Relaxed surfaces of GaGeIr2O8 (Immm)

Miller indices refer to the conventional cell with roughly a = 6.3 Å, b = 6.3 Å, c = 6.2 Å. A slab's termination, or an adsorbate's site, needn't be the most stable one. Unless it was free, the lattice is the bulk crystal's, which may come from another functional.

A (100) slab (4 Ga, 4 Ge, 8 Ir and 32 O atoms, net moment 5 μB), relaxed in r2SCAN:
48
Lattice="6.1275 0 0 0 6.3055 0 0 0 26.3416" pbc="T T F"
O 6.126 0 7.058
O 3.063 0 7.19
Ir 1.492 0 8.288
Ir 4.633 0 8.289
O 1.47 1.997 8.272
O 4.655 1.997 8.272
O 1.47 4.308 8.272
O 4.655 4.308 8.272
Ga 3.062 3.153 8.529
Ge 6.126 3.153 8.574
O 3.062 0 9.596
O 6.127 0 9.572
O 0 3.153 10.378
O 3.063 3.153 10.393
Ge 3.063 0 11.504
Ga 6.127 0 11.518
O 1.576 1.204 11.563
O 4.551 1.204 11.563
Ir 1.554 3.153 11.645
Ir 4.573 3.153 11.645
O 1.576 5.102 11.563
O 4.551 5.102 11.563
O 0 3.153 12.89
O 3.064 3.153 12.871
O 0 0 13.471
O 3.064 0 13.452
Ir 1.51 0 14.697
Ir 4.618 0 14.697
O 1.488 1.949 14.779
O 4.641 1.949 14.779
Ge 0 3.153 14.837
Ga 3.064 3.153 14.824
O 1.488 4.357 14.779
O 4.641 4.357 14.779
O 0.001 0 15.948
O 3.064 0 15.963
O 0.002 3.153 16.745
O 3.064 3.153 16.77
Ga 0.001 0 17.812
Ge 3.065 0 17.768
O 1.594 1.155 18.07
O 4.536 1.155 18.069
Ir 1.572 3.153 18.054
Ir 4.558 3.153 18.053
O 1.594 5.15 18.07
O 4.536 5.15 18.069
O 0.001 3.153 19.151
O 3.065 3.153 19.284
